Relaxed structures: Pd2In with Zn on 2 of 8 In sites

The cell and atoms relaxed within their starting symmetry. The learned potential PET-MAD chose the sites of any additives.

The crystal (In6Pd16Zn2), relaxed in r2SCAN:
{"group": "P-1", "cell": {"a": 6.99, "b": 7.015, "c": 9.164, "alpha": 104.41, "beta": 107.63, "gamma": 106.02}, "sites": [["In", "2i", 0.2328, 0.912, 0.8983], ["In", "2i", 0.2649, 0.5836, 0.1022], ["In", "2i", 0.3327, 0.5137, 0.5956], ["Pd", "2i", 0.0048, 0.1668, 0.9193], ["Pd", "2i", 0.0358, 0.4759, 0.7634], ["Pd", "2i", 0.0817, 0.7541, 0.567], ["Pd", "2i", 0.2283, 0.2838, 0.2716], ["Pd", "2i", 0.2591, 0.2033, 0.7206], ["Pd", "2i", 0.4248, 0.7722, 0.4324], ["Pd", "2i", 0.4597, 0.0199, 0.2324], ["Pd", "2i", 0.491, 0.3298, 0.0705], ["Zn", "2i", 0.1651, 0.9901, 0.4021]]}
